Relaxed point defects in NaO4Sr3Tl (R-3m)

Each is one defect in a periodic cell, named by the atoms that it adds and removes. Nearby atoms may have rearranged, and its site needn't be the most stable one. Unless it was free, the lattice is the bulk crystal's, which may come from another functional.

Tl in place of one O atom (Na16O63Sr48Tl17, charge +3), relaxed in r2SCAN+rVV10:
144
Lattice="7.3006 -6.3225 0 7.3006 6.3225 0 -1.8252 1.0538 27.1013" pbc="T T T"
Na 3.647 -2.11 0.727
Na 7.297 -2.111 0.727
Na 10.947 -2.111 0.728
Na 1.835 1.051 0.73
Na 5.483 1.05 0.729
Na 9.134 1.054 0.728
Na 12.787 1.05 0.729
Na 7.296 4.213 0.728
O 7.304 -4.217 1.628
O 1.822 -1.057 1.628
O 5.473 -1.056 1.628
O 9.123 -1.056 1.627
O 12.773 -1.056 1.629
O 3.654 2.105 1.629
O 7.304 2.104 1.628
O 10.955 2.105 1.627
Sr 7.302 -0.003 3.049
Sr 10.949 -0.001 3.049
Sr 5.474 -3.165 3.051
Sr 9.124 -3.168 3.052
Sr 0.002 0 3.053
Sr 3.648 -0.002 3.053
Sr 5.478 3.158 3.052
Sr 9.125 3.159 3.052
O 3.646 -2.107 4.59
O 7.296 -2.116 4.594
O 10.951 -2.116 4.592
O 1.823 1.055 4.6
O 5.471 1.052 4.598
O 9.123 1.05 4.593
O 12.775 1.052 4.599
O 7.304 4.218 4.59
Sr 7.295 -4.217 5.984
Sr 1.825 -1.054 6.012
Sr 5.477 -1.056 5.98
Sr 9.125 -1.062 5.99
Sr 3.652 2.106 5.985
Sr 7.301 2.105 5.971
Sr 10.943 2.105 5.973
Sr 5.468 5.264 5.979
O 5.461 -3.153 7.549
O 7.296 -0.009 7.527
O 10.95 -0.01 7.527
O 5.482 3.169 7.549
O 9.122 -3.177 7.562
O 0.029 -0.017 7.609
O 3.615 -0.017 7.61
O 9.122 3.195 7.598
Sr 3.735 -2.163 8.893
Sr 5.49 1.05 8.933
Sr 9.124 1.033 8.916
Sr 12.756 1.05 8.932
Sr 1.822 1.163 8.914
Sr 7.21 4.159 8.891
Sr 7.302 -2.101 8.97
Sr 10.945 -2.101 8.969
O 7.279 -4.212 10.388
O 9.124 -1.069 10.446
O 5.459 -1.045 10.401
O 3.666 2.111 10.389
O 7.326 2.112 10.397
O 10.922 2.113 10.398
O 5.49 5.276 10.4
Tl 9.121 -3.231 11.924
Tl 5.31 -3.018 11.923
Tl 7.348 -0.159 11.925
Tl 10.899 -0.16 11.925
Tl 5.643 3.303 11.924
Tl -0.537 0.428 12
Tl 4.182 0.431 12
Tl 9.125 2.531 11.965
Tl 1.823 -1.05 13.154
Tl 7.312 -2.1 15.134
Tl 3.638 4.221 15.134
Tl 9.121 1.036 15.171
Tl 5.463 1.07 15.175
Tl 12.783 1.072 15.176
Tl 3.69 -2.135 15.308
Tl 1.825 1.096 15.317
Tl 7.26 4.185 15.307
O 7.365 -4.239 16.613
O 5.43 -1.092 16.601
O 9.125 -1.049 16.6
O 3.586 2.085 16.614
O 7.283 2.172 16.62
O 10.964 2.174 16.619
O 5.522 5.229 16.601
O 1.825 -1.055 16.689
Sr 5.505 -3.172 18.117
Sr 0.004 -0.007 18.132
Sr 3.646 -0.006 18.132
Sr 7.292 0.003 18.077
Sr 10.96 0.004 18.075
Sr 1.824 3.188 18.117
Sr 5.448 3.151 18.117
Sr 9.125 3.163 18.132
O 3.668 -2.117 19.517
O 7.3 -2.091 19.502
O 9.127 1.037 19.483
O 1.826 1.064 19.519
O 5.477 1.054 19.499
O 12.776 1.052 19.5
O 3.653 4.232 19.501
O 7.285 4.206 19.519
Sr 9.127 -1.045 21.044
Sr 7.299 2.099 21.046
Sr 10.954 2.1 21.046
Sr 7.307 -4.216 21.056
Sr 1.827 -1.055 21.057
Sr 5.482 -1.049 21.053
Sr 3.644 2.106 21.059
Sr 5.472 5.272 21.055
O 5.478 -3.163 22.471
O 0.004 0 22.477
O 3.652 -0.002 22.478
O 7.307 -0.001 22.48
O 10.949 -0.002 22.479
O 1.825 3.165 22.471
O 5.476 3.158 22.471
O 9.126 3.156 22.469
Sr 3.654 -2.114 23.978
Sr 7.302 -2.11 23.98
Sr 1.826 1.057 23.98
Sr 5.477 1.053 23.978
Sr 9.127 1.054 23.981
Sr 12.776 1.053 23.978
Sr 3.651 4.213 23.979
Sr 7.299 4.21 23.978
O 1.822 -1.057 25.431
O 5.472 -1.057 25.433
O 9.122 -1.057 25.435
O 0.006 2.105 25.435
O 3.656 2.105 25.435
O 7.306 2.106 25.436
O 10.958 2.106 25.436
O 5.472 5.266 25.433
Na 5.485 -3.164 26.294
Na -0.009 -0.003 26.289
Na 3.641 -0.003 26.288
Na 7.292 -0.002 26.289
Na 10.941 -0.003 26.289
Na 1.834 3.158 26.297
Na 5.483 3.159 26.295
Na 9.135 3.158 26.294

Tl in place of one O atom (Na16O63Sr48Tl17, charge -1, atomic moments summing to 0.9 μB), loosely relaxed in r2SCAN+rVV10:
144
Lattice="7.3006 -6.3225 0 7.3006 6.3225 0 -1.8252 1.0538 27.1013" pbc="T T T"
Na 3.644 -2.11 0.77
Na 7.295 -2.109 0.77
Na 10.945 -2.11 0.77
Na 1.832 1.049 0.769
Na 5.48 1.047 0.768
Na 9.133 1.049 0.769
Na 12.784 1.05 0.769
Na 7.294 4.213 0.77
O 7.304 -4.219 1.619
O 1.821 -1.059 1.622
O 5.471 -1.06 1.622
O 9.122 -1.059 1.623
O 12.771 -1.058 1.622
O 3.653 2.104 1.621
O 7.302 2.102 1.619
O 10.954 2.102 1.621
Sr 5.477 -3.17 3.096
Sr 9.124 -3.171 3.095
Sr 0.001 -0.005 3.093
Sr 3.65 -0.006 3.095
Sr 7.302 -0.007 3.093
Sr 10.951 -0.009 3.095
Sr 5.478 3.154 3.096
Sr 9.124 3.153 3.093
O 3.651 -2.117 4.542
O 1.825 1.045 4.549
O 9.126 1.047 4.545
O 7.304 4.21 4.542
O 7.3 -2.116 4.552
O 10.954 -2.121 4.553
O 5.476 1.043 4.551
O 12.778 1.042 4.55
Sr 7.297 -4.228 6.042
Sr 5.476 -1.06 6.043
Sr 9.129 -1.062 6.044
Sr 3.658 2.09 6.044
Sr 7.308 2.094 6.043
Sr 10.951 2.089 6.044
Sr 5.482 5.263 6.042
Sr 1.83 -1.068 6.052
O 5.466 -3.168 7.477
O 9.131 -3.191 7.472
O 0.034 -0.026 7.507
O 3.626 -0.029 7.508
O 7.307 -0.002 7.468
O 10.953 -0.006 7.467
O 5.49 3.152 7.476
O 9.132 3.155 7.509
Sr 3.715 -2.18 8.973
Sr 7.306 -2.099 9
Sr 10.96 -2.098 9.001
Sr 5.457 1.035 9.019
Sr 9.135 1.018 9.023
Sr 12.804 1.035 9.018
Sr 1.833 1.122 8.987
Sr 7.25 4.141 8.968
O 7.342 -4.155 10.311
O 5.475 -1.084 10.277
O 7.273 2.06 10.324
O 10.997 2.059 10.325
O 3.618 2.171 10.31
O 5.498 5.238 10.276
O 9.134 -1.114 10.382
Tl 1.833 -1.135 11.746
Tl 9.134 -3.17 11.866
Tl 5.183 -2.92 11.962
Tl 7.299 -0.127 11.993
Tl 10.976 -0.134 11.993
Tl 5.793 3.404 11.964
Tl 4.137 0.611 12.145
Tl 9.141 2.366 12.122
Tl -0.467 0.609 12.151
Tl 1.821 1.093 15.141
Tl 3.621 -2.078 15.152
Tl 7.297 -2.138 15.154
Tl 9.118 1.021 15.242
Tl 5.542 1.075 15.222
Tl 12.698 1.075 15.216
Tl 3.638 4.186 15.157
Tl 7.316 4.248 15.152
O 7.271 -4.207 16.716
O 9.121 -1.081 16.735
O 1.818 -1.032 16.693
O 5.483 -1.048 16.706
O 3.665 2.114 16.717
O 5.456 5.278 16.706
O 7.315 2.118 16.758
O 10.923 2.117 16.757
Sr 5.462 -3.152 18.078
Sr -0.011 0.009 18.066
Sr 3.65 0.009 18.065
Sr 7.299 -0.006 18.089
Sr 10.941 -0.005 18.09
Sr 1.82 3.151 18.074
Sr 5.474 3.171 18.077
Sr 9.122 3.177 18.089
O 3.649 -2.093 19.59
O 7.297 -2.109 19.593
O 1.821 1.051 19.58
O 5.472 1.053 19.588
O 9.12 1.052 19.597
O 12.774 1.054 19.589
O 3.646 4.213 19.595
O 7.295 4.226 19.589
Sr 7.299 -4.216 21.033
Sr 5.472 -1.051 21.04
Sr 9.121 -1.056 21.04
Sr 1.821 -1.048 21.034
Sr 3.646 2.103 21.033
Sr 7.298 2.108 21.036
Sr 10.945 2.111 21.031
Sr 5.476 5.271 21.037
O 5.472 -3.165 22.528
O -0.001 0 22.533
O 3.647 -0.001 22.534
O 7.299 0 22.532
O 10.95 0.002 22.529
O 1.825 3.159 22.53
O 5.471 3.16 22.527
O 9.123 3.162 22.529
Sr 3.65 -2.11 23.985
Sr 7.298 -2.111 23.983
Sr 1.822 1.055 23.985
Sr 5.473 1.055 23.984
Sr 9.124 1.054 23.984
Sr 12.774 1.053 23.986
Sr 3.65 4.215 23.985
Sr 7.298 4.213 23.985
O 1.82 -1.055 25.461
O 5.47 -1.054 25.461
O 9.12 -1.055 25.461
O 0.003 2.107 25.463
O 3.653 2.107 25.462
O 7.304 2.106 25.463
O 10.954 2.107 25.462
O 5.47 5.268 25.462
Na 5.481 -3.161 26.316
Na -0.01 -0.002 26.316
Na 3.641 -0.002 26.316
Na 7.291 -0.002 26.316
Na 10.941 -0.002 26.316
Na 1.831 3.162 26.316
Na 5.48 3.161 26.317
Na 9.131 3.161 26.317

Tl in place of one O atom (Na16O63Sr48Tl17, charge -3), loosely relaxed in r2SCAN+rVV10:
144
Lattice="7.3006 -6.3225 0 7.3006 6.3225 0 -1.8252 1.0538 27.1013" pbc="T T T"
Na 3.642 -2.117 0.772
Na 7.292 -2.117 0.774
Na 10.943 -2.117 0.773
Na 1.822 1.039 0.77
Na 5.472 1.039 0.77
Na 9.123 1.039 0.77
Na 12.774 1.039 0.769
Na 7.292 4.205 0.772
O 7.296 -4.232 1.605
O 1.817 -1.069 1.605
O 5.468 -1.069 1.607
O 9.119 -1.069 1.607
O 12.769 -1.07 1.605
O 3.646 2.091 1.605
O 7.296 2.09 1.604
O 10.947 2.09 1.604
Sr 5.468 -3.185 3.102
Sr 9.121 -3.187 3.098
Sr -0.004 -0.026 3.101
Sr 3.643 -0.024 3.101
Sr 7.298 -0.023 3.103
Sr 10.949 -0.023 3.102
Sr 5.473 3.139 3.104
Sr 9.122 3.137 3.1
O 3.646 -2.137 4.514
O 7.293 -2.142 4.512
O 10.948 -2.14 4.514
O 1.819 1.023 4.513
O 5.472 1.023 4.514
O 9.124 1.032 4.514
O 12.771 1.025 4.517
O 7.3 4.184 4.516
Sr 9.12 -1.087 6.043
Sr 3.656 2.058 6.048
Sr 7.292 -4.264 6.052
Sr 1.825 -1.103 6.062
Sr 5.476 -1.087 6.058
Sr 7.299 2.063 6.067
Sr 10.947 2.069 6.071
Sr 5.472 5.234 6.055
O 5.469 -3.2 7.432
O 9.125 -3.225 7.39
O 0.012 -0.071 7.449
O 3.637 -0.068 7.449
O 7.308 -0.034 7.42
O 10.939 -0.036 7.418
O 5.48 3.122 7.431
O 9.121 3.131 7.479
Sr 3.715 -2.205 9.017
Sr 7.32 -2.145 8.978
Sr 10.929 -2.145 8.979
Sr 1.824 1.026 8.99
Sr 5.425 0.998 9.05
Sr 9.126 0.984 9.049
Sr 7.234 4.116 9.022
Sr 12.825 0.998 9.05
O 7.408 -4.197 10.22
O 5.535 -1.138 10.228
O 3.543 2.127 10.221
O 5.414 5.183 10.229
O 7.242 2.011 10.258
O 11.007 2.017 10.257
O 9.125 -1.142 10.355
Tl 9.128 -3.154 11.819
Tl 1.823 -1.181 11.753
Tl 5.003 -2.911 12.038
Tl 7.188 -0.166 11.963
Tl 11.062 -0.17 11.966
Tl 5.943 3.408 12.036
Tl -0.37 0.711 12.222
Tl 4.019 0.707 12.22
Tl 9.126 2.316 12.174
Tl 3.599 -1.979 15.01
Tl 7.362 4.345 15.004
Tl 7.271 -2.107 15.139
Tl 1.831 1.119 15.051
Tl 3.687 4.219 15.14
Tl 5.59 1.116 15.202
Tl 12.668 1.112 15.202
Tl 9.128 1.036 15.262
O 1.827 -0.984 16.691
O 7.234 -4.156 16.755
O 5.538 -0.981 16.768
O 9.128 -1.045 16.77
O 7.351 2.094 16.813
O 10.906 2.099 16.81
O 3.722 2.168 16.757
O 5.415 5.341 16.77
Sr 5.443 -3.109 18.039
Sr -0.016 0.047 18.01
Sr 3.67 0.048 18.011
Sr 1.827 3.168 18.024
Sr 5.515 3.214 18.039
Sr 9.127 3.222 18.039
Sr 7.321 0.013 18.101
Sr 10.934 0.015 18.101
O 3.649 -2.066 19.612
O 7.307 -2.097 19.63
O 1.827 1.075 19.589
O 5.48 1.08 19.627
O 12.777 1.08 19.626
O 3.65 4.225 19.63
O 7.308 4.257 19.613
O 9.128 1.078 19.655
Sr 7.304 -4.2 21.002
Sr 1.829 -1.022 21.004
Sr 5.476 -1.032 21.016
Sr 9.13 -1.047 21.03
Sr 3.652 2.121 21.002
Sr 7.307 2.134 21.015
Sr 10.951 2.134 21.015
Sr 5.481 5.291 21.015
O 5.478 -3.148 22.543
O 0.004 0.012 22.544
O 3.652 0.012 22.544
O 7.302 0.012 22.547
O 10.956 0.012 22.547
O 1.828 3.169 22.548
O 5.478 3.174 22.542
O 9.129 3.181 22.545
Sr 3.653 -2.098 23.971
Sr 7.3 -2.101 23.971
Sr 1.826 1.062 23.969
Sr 5.476 1.063 23.969
Sr 9.128 1.063 23.97
Sr 12.778 1.062 23.97
Sr 3.655 4.222 23.971
Sr 7.303 4.224 23.97
O 1.823 -1.051 25.464
O 9.123 -1.05 25.462
O 5.473 -1.05 25.464
O 0.004 2.11 25.464
O 3.655 2.11 25.464
O 7.305 2.11 25.463
O 10.955 2.111 25.463
O 5.474 5.272 25.464
Na 5.48 -3.16 26.313
Na -0.007 0 26.312
Na 3.643 0 26.312
Na 7.294 -0.001 26.311
Na 10.943 -0.001 26.31
Na 1.83 3.163 26.312
Na 5.481 3.162 26.312
Na 9.131 3.162 26.312

Tl in place of one O atom (Na16O63Sr48Tl17, charge +2, atomic moments summing to 0.5 μB), relaxed in r2SCAN+rVV10:
144
Lattice="7.3006 -6.3225 0 7.3006 6.3225 0 -1.8252 1.0538 27.1013" pbc="T T T"
Na 3.646 -2.111 0.729
Na 7.296 -2.112 0.729
Na 10.947 -2.111 0.729
Na 5.482 1.049 0.73
Na 12.787 1.05 0.731
Na 1.834 1.05 0.729
Na 9.134 1.052 0.731
Na 7.297 4.212 0.729
O 7.306 -4.219 1.62
O 1.823 -1.056 1.619
O 5.472 -1.057 1.621
O 9.123 -1.058 1.621
O 12.774 -1.057 1.621
O 3.653 2.103 1.621
O 7.303 2.103 1.621
O 10.955 2.104 1.622
Sr 5.477 -3.166 3.045
Sr 9.125 -3.168 3.046
Sr 7.3 -0.006 3.043
Sr 10.951 -0.006 3.043
Sr 5.475 3.156 3.044
Sr 9.124 3.164 3.047
Sr 0.004 -0.005 3.051
Sr 3.647 -0.005 3.052
O 3.65 -2.113 4.567
O 7.296 -2.12 4.569
O 10.954 -2.121 4.567
O 9.125 1.048 4.559
O 1.823 1.057 4.58
O 5.473 1.052 4.575
O 12.776 1.051 4.573
O 7.298 4.213 4.57
Sr 7.294 -4.22 5.985
Sr 1.826 -1.055 6.001
Sr 5.478 -1.058 5.975
Sr 9.126 -1.063 5.977
Sr 3.653 2.103 5.984
Sr 7.309 2.096 5.967
Sr 10.94 2.096 5.968
Sr 5.466 5.266 5.977
O 5.451 -3.153 7.515
O 9.124 -3.187 7.531
O 7.3 -0.015 7.489
O 10.947 -0.014 7.491
O 5.496 3.168 7.513
O 0.034 -0.023 7.569
O 3.613 -0.021 7.572
O 9.124 3.189 7.558
Sr 3.719 -2.161 8.906
Sr 5.492 1.048 8.911
Sr 9.124 1.024 8.895
Sr 12.759 1.047 8.909
Sr 1.823 1.144 8.927
Sr 7.228 4.162 8.905
Sr 7.301 -2.108 8.955
Sr 10.95 -2.108 8.954
O 5.483 -1.051 10.346
O 7.313 2.072 10.349
O 10.942 2.069 10.349
O 5.467 5.272 10.346
O 7.261 -4.196 10.358
O 9.126 -1.07 10.401
O 3.688 2.126 10.36
Tl 9.128 2.667 11.849
Tl 9.125 -3.207 11.914
Tl 5.364 -3.058 11.908
Tl 7.359 -0.101 11.906
Tl 10.893 -0.102 11.906
Tl -0.484 0.329 11.907
Tl 4.133 0.327 11.908
Tl 5.59 3.261 11.908
Tl 1.823 -1.021 13.202
Tl 7.305 -2.091 15.165
Tl 5.456 1.067 15.188
Tl 9.12 1.06 15.177
Tl 12.785 1.067 15.185
Tl 3.638 4.23 15.165
Tl 3.727 -2.156 15.32
Tl 1.82 1.166 15.335
Tl 7.218 4.165 15.321
O 9.123 -1.051 16.634
O 7.311 -4.203 16.677
O 1.823 -1.052 16.689
O 5.469 -1.061 16.658
O 3.634 2.119 16.677
O 7.288 2.124 16.673
O 10.959 2.124 16.672
O 5.477 5.262 16.658
Sr 5.491 -3.165 18.131
Sr 0.002 -0.001 18.123
Sr 3.646 -0.001 18.123
Sr 7.299 0.006 18.096
Sr 10.95 0.007 18.096
Sr 1.824 3.186 18.129
Sr 5.456 3.158 18.131
Sr 9.126 3.165 18.123
O 3.656 -2.108 19.547
O 7.303 -2.096 19.543
O 9.125 1.05 19.531
O 1.826 1.061 19.546
O 5.477 1.055 19.539
O 12.776 1.055 19.539
O 3.648 4.228 19.544
O 7.296 4.213 19.545
Sr 7.302 -4.216 21.059
Sr 1.823 -1.053 21.058
Sr 5.48 -1.046 21.055
Sr 9.125 -1.043 21.057
Sr 3.65 2.107 21.06
Sr 7.3 2.103 21.055
Sr 10.951 2.102 21.053
Sr 5.475 5.275 21.054
O 5.476 -3.16 22.497
O 0.002 0.001 22.503
O 3.65 -0.001 22.501
O 7.302 0 22.506
O 10.953 -0.001 22.504
O 1.826 3.161 22.498
O 5.476 3.163 22.498
O 9.128 3.161 22.496
Sr 3.652 -2.111 23.987
Sr 7.303 -2.11 23.988
Sr 1.826 1.054 23.989
Sr 5.475 1.056 23.986
Sr 9.127 1.056 23.987
Sr 12.776 1.056 23.987
Sr 3.65 4.213 23.989
Sr 7.303 4.212 23.986
O 1.822 -1.056 25.445
O 5.473 -1.055 25.445
O 9.122 -1.055 25.446
O 0.006 2.106 25.446
O 3.656 2.106 25.448
O 7.306 2.107 25.448
O 10.956 2.107 25.447
O 5.473 5.267 25.444
Na 5.484 -3.163 26.298
Na -0.008 -0.002 26.294
Na 3.643 -0.003 26.294
Na 7.293 -0.002 26.297
Na 10.943 -0.002 26.295
Na 1.833 3.16 26.299
Na 5.483 3.159 26.299
Na 9.134 3.159 26.3

Tl in place of one O atom (Na16O63Sr48Tl17, charge -2, atomic moments summing to 0.4 μB), relaxed in r2SCAN+rVV10:
144
Lattice="7.3006 -6.3225 0 7.3006 6.3225 0 -1.8252 1.0538 27.1013" pbc="T T T"
Na 3.646 -2.116 0.774
Na 7.295 -2.117 0.776
Na 10.945 -2.116 0.776
Na 1.824 1.038 0.771
Na 5.473 1.038 0.771
Na 9.125 1.038 0.772
Na 12.777 1.039 0.772
Na 7.295 4.207 0.776
O 7.301 -4.232 1.614
O 1.822 -1.071 1.615
O 5.472 -1.071 1.616
O 9.122 -1.071 1.617
O 12.773 -1.07 1.616
O 3.65 2.09 1.614
O 7.3 2.089 1.612
O 10.951 2.089 1.612
Sr 5.475 -3.19 3.103
Sr 9.127 -3.192 3.101
Sr 0.003 -0.025 3.101
Sr 3.651 -0.026 3.1
Sr 7.301 -0.025 3.1
Sr 10.953 -0.023 3.102
Sr 5.479 3.133 3.101
Sr 9.128 3.134 3.098
O 3.653 -2.14 4.529
O 7.299 -2.145 4.532
O 10.958 -2.144 4.528
O 1.827 1.017 4.534
O 5.479 1.017 4.534
O 9.129 1.025 4.529
O 12.78 1.02 4.536
O 7.306 4.183 4.527
Sr 9.131 -1.098 6.04
Sr 3.661 2.056 6.04
Sr 7.298 -4.263 6.054
Sr 1.832 -1.108 6.061
Sr 5.481 -1.096 6.059
Sr 7.312 2.061 6.053
Sr 10.955 2.063 6.063
Sr 5.482 5.231 6.051
O 9.132 -3.235 7.425
O 7.318 -0.038 7.437
O 10.953 -0.04 7.434
O 5.494 3.111 7.446
O 5.47 -3.204 7.465
O 0.027 -0.079 7.481
O 3.638 -0.075 7.481
O 9.133 3.13 7.507
Sr 3.724 -2.211 9.015
Sr 10.944 -2.156 8.965
Sr 7.321 -2.139 8.998
Sr 1.833 1.045 8.984
Sr 5.448 1.001 9.031
Sr 9.141 0.971 9.028
Sr 7.23 4.098 8.991
Sr 12.831 0.995 9.052
O 7.408 -4.196 10.23
O 5.527 -1.111 10.249
O 3.579 2.117 10.248
O 5.424 5.17 10.226
O 7.278 1.99 10.293
O 10.998 2.005 10.29
O 9.158 -1.141 10.37
Tl 9.201 -3.087 11.841
Tl 1.663 -1.136 11.779
Tl 11.132 -0.178 11.93
Tl 7.212 -0.063 11.954
Tl 5.944 3.447 12.031
Tl 4.996 -2.757 12.082
Tl 3.987 0.662 12.18
Tl 9.23 2.337 12.154
Tl 6.953 -5.364 12.282
Tl 7.282 -2.109 15.126
Tl 1.821 1.122 15.112
Tl 7.318 4.295 15.126
Tl 3.602 -2.026 15.16
Tl 9.098 1.031 15.237
Tl 5.542 1.101 15.168
Tl 12.656 1.088 15.202
Tl 3.639 4.21 15.154
O 7.266 -4.173 16.725
O 1.819 -0.996 16.721
O 5.475 -1.027 16.735
O 3.67 2.15 16.737
O 5.45 5.299 16.747
O 9.126 -1.049 16.768
O 7.33 2.14 16.787
O 10.916 2.147 16.787
Sr 5.46 -3.125 18.066
Sr -0.015 0.037 18.051
Sr 3.653 0.038 18.055
Sr 7.296 0.014 18.078
Sr 10.938 0.018 18.09
Sr 1.818 3.177 18.061
Sr 5.484 3.195 18.064
Sr 9.12 3.208 18.083
O 3.65 -2.074 19.613
O 7.296 -2.093 19.612
O 1.821 1.073 19.594
O 5.47 1.074 19.607
O 9.12 1.073 19.619
O 12.774 1.078 19.608
O 3.647 4.23 19.614
O 7.296 4.248 19.611
Sr 7.301 -4.201 21.026
Sr 1.823 -1.029 21.026
Sr 5.473 -1.033 21.031
Sr 9.122 -1.04 21.029
Sr 3.645 2.123 21.025
Sr 7.299 2.124 21.027
Sr 10.945 2.126 21.028
Sr 5.475 5.288 21.028
O 5.474 -3.152 22.537
O 0 0.012 22.542
O 3.649 0.012 22.542
O 7.301 0.011 22.542
O 10.95 0.011 22.541
O 1.824 3.173 22.542
O 5.473 3.171 22.537
O 9.123 3.175 22.54
Sr 3.65 -2.101 23.982
Sr 7.298 -2.102 23.984
Sr 1.824 1.062 23.983
Sr 5.475 1.061 23.983
Sr 9.125 1.062 23.982
Sr 12.774 1.06 23.984
Sr 3.652 4.221 23.983
Sr 7.298 4.222 23.982
O 1.821 -1.052 25.464
O 5.471 -1.052 25.465
O 9.122 -1.052 25.463
O 0.003 2.109 25.465
O 3.653 2.109 25.465
O 7.304 2.109 25.464
O 10.954 2.109 25.464
O 5.472 5.271 25.465
Na 5.48 -3.161 26.319
Na -0.008 -0.002 26.316
Na 3.642 -0.002 26.316
Na 7.292 -0.002 26.316
Na 10.942 -0.002 26.316
Na 1.829 3.162 26.318
Na 5.48 3.162 26.319
Na 9.13 3.161 26.319

Tl in place of one Na atom (Na15O64Sr48Tl17, charge +2), relaxed in r2SCAN+rVV10:
144
Lattice="7.3006 -6.3225 0 7.3006 6.3225 0 -1.8252 1.0538 27.1013" pbc="T T T"
Na 7.297 -2.103 0.827
Na 10.939 -2.102 0.823
Na 9.12 1.034 0.821
Na 5.488 1.061 0.829
Na 12.767 1.057 0.829
Na 3.768 -2.177 0.905
Na 1.829 1.199 0.909
Na 7.182 4.149 0.902
O 1.821 -1.048 1.415
O 7.277 -4.206 1.663
O 9.119 -1.061 1.657
O 5.484 -1.037 1.661
O 12.759 -1.04 1.659
O 3.673 2.119 1.664
O 7.308 2.093 1.66
O 10.938 2.09 1.66
Sr 5.492 -3.159 3.191
Sr 9.121 -3.127 3.193
Sr -0.051 0.033 3.186
Sr 3.698 0.033 3.187
Sr 7.305 -0.003 3.163
Sr 10.942 -0.005 3.161
Sr 9.122 3.105 3.182
Sr 5.459 3.165 3.19
O 3.632 -2.093 4.56
O 7.297 -2.101 4.621
O 10.947 -2.104 4.618
O 1.823 1.042 4.562
O 5.462 1.057 4.603
O 9.124 1.073 4.605
O 12.783 1.057 4.601
O 7.316 4.234 4.564
Sr 7.302 -4.208 6.139
Sr 1.826 -1.049 6.117
Sr 5.471 -1.045 6.135
Sr 9.127 -1.044 6.136
Sr 3.645 2.116 6.142
Sr 7.295 2.118 6.13
Sr 10.951 2.118 6.133
Sr 5.47 5.278 6.133
O 5.474 -3.151 7.568
O 9.123 -3.155 7.574
O 0.001 0.006 7.569
O 3.644 0.008 7.571
O 7.296 0.014 7.569
O 10.952 0.015 7.571
O 5.475 3.173 7.569
O 9.123 3.17 7.565
Sr 3.647 -2.095 9.083
Sr 7.301 -2.094 9.088
Sr 10.949 -2.095 9.087
Sr 1.824 1.061 9.089
Sr 5.474 1.065 9.086
Sr 9.125 1.067 9.087
Sr 12.778 1.065 9.087
Sr 7.304 4.229 9.085
O 7.302 -4.203 10.471
O 1.827 -1.044 10.472
O 5.474 -1.043 10.469
O 9.127 -1.041 10.47
O 3.651 2.119 10.47
O 7.3 2.12 10.469
O 10.953 2.12 10.469
O 5.477 5.279 10.468
Tl 5.478 -3.148 11.977
Tl 9.129 -3.149 11.977
Tl 0.003 0.011 11.976
Tl 3.654 0.012 11.978
Tl 7.304 0.013 11.976
Tl 10.955 0.014 11.977
Tl 5.48 3.175 11.977
Tl 9.128 3.176 11.976
Tl 3.651 -2.123 15.102
Tl 7.299 -2.127 15.104
Tl 1.825 1.037 15.107
Tl 5.474 1.037 15.102
Tl 9.125 1.037 15.102
Tl 12.775 1.037 15.107
Tl 3.648 4.199 15.102
Tl 7.299 4.203 15.102
O 7.301 -4.228 16.636
O 1.825 -1.065 16.635
O 5.474 -1.066 16.633
O 9.128 -1.067 16.633
O 3.652 2.097 16.634
O 7.302 2.093 16.629
O 10.95 2.097 16.633
O 5.477 5.257 16.635
Sr 5.475 -3.173 17.993
Sr 0.001 -0.011 17.995
Sr 3.652 -0.01 17.993
Sr 7.301 -0.013 17.991
Sr 10.953 -0.01 17.993
Sr 1.828 3.15 17.994
Sr 5.482 3.147 17.99
Sr 9.122 3.148 17.991
O 3.651 -2.119 19.533
O 7.303 -2.12 19.537
O 1.825 1.049 19.541
O 5.478 1.042 19.535
O 9.128 1.04 19.533
O 12.781 1.05 19.543
O 3.657 4.204 19.533
O 7.303 4.204 19.536
Sr 1.829 -1.064 20.942
Sr 3.665 2.101 20.942
Sr 7.305 2.087 20.938
Sr 10.937 2.101 20.942
Sr 5.477 5.259 20.944
Sr 7.305 -4.216 20.951
Sr 5.476 -1.061 20.957
Sr 9.13 -1.061 20.956
O 5.476 -3.162 22.517
O 0.003 -0.001 22.549
O 3.64 -0.017 22.508
O 7.302 -0.021 22.502
O 10.964 -0.017 22.508
O 1.829 3.163 22.519
O 5.476 3.161 22.502
O 9.13 3.163 22.504
Sr 1.886 1.085 23.847
Sr 12.718 1.084 23.849
Sr 7.301 4.139 23.844
Sr 3.681 -2.128 23.925
Sr 7.3 -2.065 23.931
Sr 5.479 1.044 23.943
Sr 9.123 1.044 23.944
Sr 3.625 4.195 23.924
O 5.464 -1.073 25.438
O 9.132 -1.074 25.437
O 3.647 2.115 25.427
O 7.301 2.119 25.422
O 10.956 2.113 25.428
O 1.767 -1.016 25.532
O 0 2.037 25.533
O 5.536 5.305 25.533
Na 5.44 -3.156 26.333
Tl 0.001 0.001 26.317
Na 3.676 0.034 26.329
Na 7.292 -0.002 26.318
Na 10.919 0.028 26.327
Na 5.492 3.125 26.325
Na 9.108 3.123 26.326
Na 1.86 3.164 26.332
